Relaxed structures: P4/nmm HfSiS(001) on I-42d ZnSnP2(100)

10 cells of HfSiS(001) on 2 of ZnSnP2(100), with [3-10] along [010]; the film is strained by +1.5% and +1.3% in the plane and −0.7% along its normal. The learned potential PET-MAD placed the film on the substrate, for up to three pairs of terminations. DFT then relaxed up to 6 Å on each side of the interface, with the rest of the substrate held and the rest of the film rigid, and the same atoms of each slab alone.

The interface (40 Hf, 64 P, 40 S, 40 Si, 32 Sn and 32 Zn atoms), relaxed in r2SCAN+rVV10:
248
Lattice="11.2612 0 0 0 11.2849 0 0 0 51.84" pbc="T T F"
P 1.908 7.796 6.81
P 7.539 7.796 6.81
P 3.415 9.414 6.781
P 9.046 9.414 6.781
Sn 2.365 0.152 8.195
Sn 7.995 0.152 8.195
Sn 5.529 8.641 8.233
Sn 11.159 8.641 8.233
Zn 2.511 6.189 8.407
Zn 8.141 6.189 8.407
Zn 0.534 2.205 8.674
Zn 6.165 2.205 8.674
P 1.469 4.253 9.425
P 7.1 4.253 9.425
P 4.263 1.264 9.61
P 9.894 1.264 9.61
P 4.208 7.052 9.701
P 9.839 7.052 9.701
P 1.33 9.898 9.901
P 6.961 9.898 9.901
Sn 2.878 2.81 11.038
Sn 8.508 2.81 11.038
Sn 0.032 5.601 11.08
Sn 5.663 5.601 11.08
Zn 2.808 8.47 11.059
Zn 8.439 8.47 11.059
Zn 5.595 11.284 11.127
Zn 11.226 11.284 11.127
P 4.223 9.874 12.362
P 9.854 9.874 12.362
P 1.285 1.411 12.485
P 6.915 1.411 12.485
P 1.531 7.053 12.485
P 7.161 7.053 12.485
P 4.223 4.232 12.608
P 9.854 4.232 12.608
Sn 2.815 0 13.893
Sn 8.446 0 13.893
Zn 0 2.821 13.893
Zn 5.631 2.821 13.893
Zn 2.815 5.642 13.893
Zn 8.446 5.642 13.893
Sn 0 8.464 13.893
Sn 5.631 8.464 13.893
P 1.408 4.232 15.178
P 7.038 4.232 15.178
P 4.346 1.411 15.301
P 9.977 1.411 15.301
P 4.1 7.053 15.301
P 9.73 7.053 15.301
P 1.408 9.874 15.424
P 7.038 9.874 15.424
Zn 0 0 16.708
Zn 5.631 0 16.708
Sn 2.815 2.821 16.708
Sn 8.446 2.821 16.708
Sn 0 5.642 16.708
Sn 5.631 5.642 16.708
Zn 2.815 8.464 16.708
Zn 8.446 8.464 16.708
P 4.223 9.874 17.993
P 9.854 9.874 17.993
P 1.285 1.411 18.116
P 6.915 1.411 18.116
P 1.531 7.053 18.116
P 7.161 7.053 18.116
P 4.223 4.232 18.239
P 9.854 4.232 18.239
Sn 2.815 0 19.524
Sn 8.446 0 19.524
Zn 0 2.821 19.524
Zn 5.631 2.821 19.524
Zn 2.815 5.642 19.524
Zn 8.446 5.642 19.524
Sn 0 8.464 19.524
Sn 5.631 8.464 19.524
P 1.408 4.232 20.808
P 7.038 4.232 20.808
P 4.346 1.411 20.931
P 9.977 1.411 20.931
P 4.1 7.053 20.931
P 9.73 7.053 20.931
P 1.408 9.874 21.054
P 7.038 9.874 21.054
Zn 0 0 22.339
Zn 5.631 0 22.339
Sn 2.815 2.821 22.339
Sn 8.446 2.821 22.339
Sn 0 5.642 22.339
Sn 5.631 5.642 22.339
Zn 2.815 8.464 22.339
Zn 8.446 8.464 22.339
P 4.223 9.874 23.623
P 9.854 9.874 23.623
P 6.887 1.405 23.744
P 1.284 1.38 23.783
P 4.284 4.189 23.835
P 7.212 6.998 23.752
P 1.494 7.099 23.767
P 9.878 4.207 23.876
Zn 2.894 5.637 25.003
Sn 5.625 8.436 25.052
Sn 8.454 0.03 25.15
Zn 5.668 2.822 25.214
Zn 11.221 2.773 25.224
Zn 8.454 5.527 25.227
Sn 11.157 8.459 25.222
Sn 2.816 11.245 25.209
P 1.574 4.184 26.226
P 7.012 4.199 26.543
P 4.148 7.026 26.457
P 4.354 1.385 26.644
P 9.675 1.599 26.644
P 7.062 9.753 26.623
P 9.816 6.88 26.685
P 1.323 9.906 26.814
Zn 0.089 0.437 27.638
Zn 2.345 7.925 27.581
Zn 8.017 7.924 27.718
Zn 5.872 0.092 27.757
Sn 0.634 5.871 27.863
Sn 6.02 6.09 27.902
Sn 2.902 2.979 28
Sn 8.326 3.113 28.537
P 0.849 2.027 29.168
P 10.9 3.937 29.24
P 7.441 0.666 29.318
P 4.12 5.028 29.286
S 10.928 10.235 30.94
S 3.098 0.101 30.972
S 8.646 5.799 30.987
S 0.782 6.919 31.02
S 4.164 8.053 30.966
S 7.537 9.059 30.968
S 6.411 1.291 31.101
S 5.247 4.558 31.087
S 9.755 2.275 31.196
S 2.013 3.578 31.272
Hf 8.66 0.067 31.938
Hf 0.805 1.26 31.919
Hf 10.923 4.601 31.938
Hf 7.631 3.525 31.979
Hf 3.037 5.801 31.995
Hf 6.436 6.925 31.996
Hf 9.796 8.006 31.982
Hf 1.906 9.15 31.979
Hf 5.273 10.224 31.995
Hf 4.09 2.345 32.053
Si 4.735 0.663 34.107
Si 10.366 0.661 34.096
Si 2.459 1.791 34.124
Si 8.107 1.788 34.101
Si 0.222 2.928 34.105
Si 5.86 2.935 34.089
Si 3.604 4.079 34.132
Si 9.242 4.072 34.106
Si 1.341 5.202 34.113
Si 6.976 5.192 34.089
Si 4.728 6.326 34.098
Si 10.361 6.316 34.096
Si 8.112 7.447 34.103
Si 2.467 7.461 34.108
Si 0.22 8.581 34.099
Si 5.853 8.574 34.108
Si 3.594 9.702 34.103
Si 9.237 9.7 34.096
Si 1.34 10.835 34.092
Si 6.983 10.825 34.094
Hf 3.039 0.111 36.242
Hf 6.417 1.24 36.242
Hf 9.795 2.368 36.242
Hf 1.913 3.497 36.242
Hf 5.291 4.625 36.242
Hf 8.669 5.754 36.242
Hf 0.787 6.882 36.242
Hf 4.165 8.011 36.242
Hf 7.543 9.139 36.242
Hf 10.922 10.268 36.242
S 8.67 0.111 37.115
S 0.787 1.24 37.115
S 4.165 2.368 37.115
S 7.543 3.497 37.115
S 10.922 4.625 37.115
S 3.039 5.754 37.115
S 6.417 6.882 37.115
S 9.796 8.011 37.115
S 1.913 9.139 37.115
S 5.291 10.267 37.115
S 3.038 0.11 39.033
S 6.417 1.239 39.033
S 9.795 2.367 39.033
S 1.912 3.496 39.033
S 5.291 4.624 39.033
S 8.669 5.753 39.033
S 0.786 6.881 39.033
S 4.165 8.01 39.033
S 7.543 9.138 39.033
S 10.921 10.267 39.033
Hf 8.669 0.109 39.906
Hf 0.786 1.238 39.906
Hf 4.165 2.366 39.906
Hf 7.543 3.495 39.906
Hf 10.921 4.623 39.906
Hf 3.038 5.752 39.906
Hf 6.417 6.88 39.906
Hf 9.795 8.009 39.906
Hf 1.912 9.137 39.906
Hf 5.291 10.266 39.906
Si 4.725 0.675 42.022
Si 10.356 0.677 42.023
Si 2.473 1.805 42.023
Si 8.104 1.803 42.022
Si 0.221 2.932 42.022
Si 5.852 2.934 42.023
Si 3.599 4.06 42.022
Si 9.23 4.062 42.023
Si 1.347 5.191 42.023
Si 6.978 5.189 42.022
Si 4.725 6.319 42.023
Si 10.356 6.317 42.022
Si 2.473 7.446 42.022
Si 8.104 7.448 42.023
Si 0.221 8.576 42.023
Si 5.851 8.574 42.022
Si 3.599 9.704 42.023
Si 9.23 9.703 42.022
Si 1.347 10.831 42.022
Si 6.978 10.833 42.023
Hf 3.039 0.112 44.132
Hf 6.417 1.241 44.132
Hf 9.796 2.369 44.132
Hf 1.913 3.498 44.132
Hf 5.291 4.626 44.132
Hf 8.669 5.755 44.132
Hf 0.787 6.883 44.132
Hf 4.165 8.011 44.132
Hf 7.543 9.14 44.132
Hf 10.922 10.268 44.132
S 8.669 0.112 45.09
S 0.786 1.24 45.09
S 4.164 2.369 45.09
S 7.543 3.498 45.09
S 10.921 4.626 45.09
S 3.038 5.755 45.09
S 6.417 6.883 45.09
S 9.795 8.011 45.09
S 1.912 9.14 45.09
S 5.29 10.268 45.09

The strained slab of P4/nmm HfSiS(001) alone (40 Hf, 40 S and 40 Si atoms), relaxed in r2SCAN+rVV10:
120
Lattice="11.2612 0 0 0 11.2849 0 0 0 28" pbc="T T F"
S 2.987 0.111 6.939
S 6.366 1.239 6.939
S 9.744 2.368 6.939
S 1.861 3.496 6.939
S 5.24 4.625 6.939
S 8.618 5.753 6.939
S 0.735 6.882 6.939
S 4.114 8.01 6.939
S 7.492 9.138 6.939
S 10.87 10.267 6.939
Hf 8.618 0.111 7.912
Hf 0.735 1.239 7.912
Hf 4.114 2.368 7.912
Hf 7.492 3.496 7.912
Hf 10.87 4.625 7.912
Hf 2.987 5.753 7.912
Hf 6.366 6.882 7.912
Hf 9.744 8.01 7.912
Hf 1.861 9.139 7.912
Hf 5.24 10.267 7.912
Si 4.676 0.675 10.029
Si 10.307 0.674 10.03
Si 2.424 1.803 10.03
Si 8.055 1.803 10.029
Si 0.172 2.932 10.029
Si 5.803 2.931 10.03
Si 3.55 4.06 10.029
Si 9.181 4.06 10.03
Si 1.298 5.188 10.03
Si 6.929 5.189 10.029
Si 4.676 6.317 10.03
Si 10.307 6.317 10.029
Si 2.424 7.446 10.029
Si 8.055 7.445 10.03
Si 0.172 8.574 10.03
Si 5.803 8.574 10.029
Si 3.55 9.702 10.03
Si 9.181 9.703 10.029
Si 1.298 10.831 10.029
Si 6.929 10.831 10.03
Hf 2.987 0.11 12.168
Hf 6.366 1.238 12.168
Hf 9.744 2.367 12.168
Hf 1.861 3.495 12.168
Hf 5.24 4.624 12.168
Hf 8.618 5.752 12.168
Hf 0.735 6.881 12.168
Hf 4.114 8.009 12.168
Hf 7.492 9.138 12.168
Hf 10.87 10.266 12.168
S 8.618 0.11 13.041
S 0.736 1.238 13.041
S 4.114 2.367 13.041
S 7.492 3.495 13.041
S 10.871 4.624 13.041
S 2.988 5.752 13.041
S 6.366 6.881 13.041
S 9.744 8.009 13.041
S 1.862 9.138 13.041
S 5.24 10.266 13.041
S 2.987 0.109 14.959
S 6.366 1.237 14.959
S 9.744 2.366 14.959
S 1.861 3.494 14.959
S 5.239 4.623 14.959
S 8.618 5.751 14.959
S 0.735 6.88 14.959
S 4.113 8.008 14.959
S 7.492 9.137 14.959
S 10.87 10.265 14.959
Hf 8.618 0.108 15.832
Hf 0.735 1.236 15.832
Hf 4.113 2.365 15.832
Hf 7.492 3.493 15.832
Hf 10.87 4.622 15.832
Hf 2.987 5.75 15.832
Hf 6.365 6.879 15.832
Hf 9.744 8.007 15.832
Hf 1.861 9.136 15.832
Hf 5.239 10.264 15.832
Si 4.674 0.673 17.948
Si 10.305 0.675 17.95
Si 2.422 1.804 17.95
Si 8.052 1.802 17.948
Si 0.17 2.93 17.948
Si 5.8 2.932 17.95
Si 3.548 4.059 17.948
Si 9.179 4.061 17.95
Si 1.296 5.189 17.95
Si 6.926 5.187 17.948
Si 4.674 6.318 17.95
Si 10.305 6.316 17.948
Si 2.422 7.444 17.948
Si 8.053 7.446 17.95
Si 0.17 8.575 17.95
Si 5.8 8.573 17.948
Si 3.548 9.703 17.95
Si 9.179 9.701 17.948
Si 1.296 10.83 17.948
Si 6.926 10.832 17.95
Hf 2.987 0.111 20.058
Hf 6.366 1.239 20.058
Hf 9.744 2.368 20.058
Hf 1.861 3.496 20.058
Hf 5.24 4.625 20.058
Hf 8.618 5.753 20.058
Hf 0.735 6.882 20.058
Hf 4.114 8.01 20.058
Hf 7.492 9.139 20.058
Hf 10.87 10.267 20.058
S 8.618 0.111 21.016
S 0.735 1.239 21.016
S 4.113 2.368 21.016
S 7.492 3.496 21.016
S 10.87 4.625 21.016
S 2.987 5.753 21.016
S 6.365 6.882 21.016
S 9.744 8.01 21.016
S 1.861 9.139 21.016
S 5.239 10.267 21.016
